Relaxed point defects in MgZrO3 (R-3)

Each is one defect in a periodic cell, named by the atoms that it adds and removes. Nearby atoms may have rearranged, and its site needn't be the most stable one. Unless it was free, the lattice is the bulk crystal's, which may come from another functional.

One Zr vacancy (Mg16O48Zr15), relaxed in r2SCAN:
79
Lattice="5.3351 9.2407 0 0 -18.4814 0 0 6.1605 -9.4158" pbc="T T T"
Mg 2.678 -4.714 -9.173
Mg 5.199 0.2 -9.241
Mg 0.025 0.012 -9.122
Mg 2.667 4.679 -9.119
O 5.209 -3.23 -8.586
O 3.794 -3.178 -8.258
O 1.173 -1.61 -8.284
O 0.807 1.782 -8.273
O 0.52 4.686 -8.334
O 3.33 9.005 -8.255
O 0.796 -7.545 -8.225
O 3.691 -6.226 -8.224
O 0.792 -4.752 -8.246
O 3.488 -0.161 -8.221
O 3.69 3.064 -8.215
O 3.445 6.355 -8.175
Zr 2.657 -7.77 -7.382
Zr 0.091 -3.059 -7.406
Zr 2.585 1.547 -7.372
Zr 2.914 -1.572 -6.7
Zr 5.313 3.075 -6.717
Zr 5.215 12.499 -6.686
Zr 2.72 7.56 -6.574
O 1.666 -3.055 -5.957
O 1.872 -9.164 -5.918
O 1.814 -6.367 -5.881
O 1.939 0.084 -5.905
O 4.241 1.601 -5.865
O 1.789 2.937 -5.929
O 4.597 4.78 -5.89
O 4.269 10.819 -5.908
O 4.565 7.546 -5.847
O 4.554 -1.562 -5.739
O 1.757 6.156 -5.705
O 4.457 -4.588 -5.638
Mg 0.022 -9.178 -4.96
Mg 2.605 -4.641 -4.965
Mg 0.045 0.031 -4.951
Mg 2.704 4.575 -4.961
Mg 0.02 -12.309 -4.618
Mg 2.684 -7.704 -4.391
Mg 0.019 -3.059 -4.373
Mg 2.672 1.533 -4.384
O 1.093 -13.909 -3.469
O 0.826 -10.6 -3.467
O 3.755 -9.242 -3.482
O 0.82 -7.838 -3.502
O 1.055 -4.604 -3.502
O 3.407 -3.184 -3.476
O 0.81 -1.346 -3.457
O 0.793 1.383 -3.48
O 3.471 3.211 -3.486
O 3.512 5.959 -3.456
O 3.409 -6.022 -3.44
O 3.756 0.062 -3.444
Zr 2.705 -10.814 -2.754
Zr 5.295 -6.167 -2.77
Zr 0.006 -6.155 -2.713
Zr 2.681 -1.478 -2.713
Zr 0.073 -9.267 -1.986
Zr 2.651 -4.537 -1.985
Zr 2.62 4.595 -1.965
Zr 5.32 9.238 -1.854
O 1.86 -12.177 -1.196
O 1.927 -9.405 -1.179
O 4.535 -7.498 -1.157
O 1.591 -6.078 -1.176
O 4.522 -4.71 -1.225
O 1.856 -2.861 -1.156
O 4.26 -1.476 -1.152
O 4.651 1.692 -1.17
O 4.489 4.408 -1.17
O 4.25 7.637 -1.24
O 1.88 -0.09 -1.139
O 1.559 3.054 -1.119
Mg 2.632 -7.629 -0.378
Mg 2.837 1.56 -0.41
Mg 5.319 -3.025 -0.311
Mg 5.284 6.109 -0.343
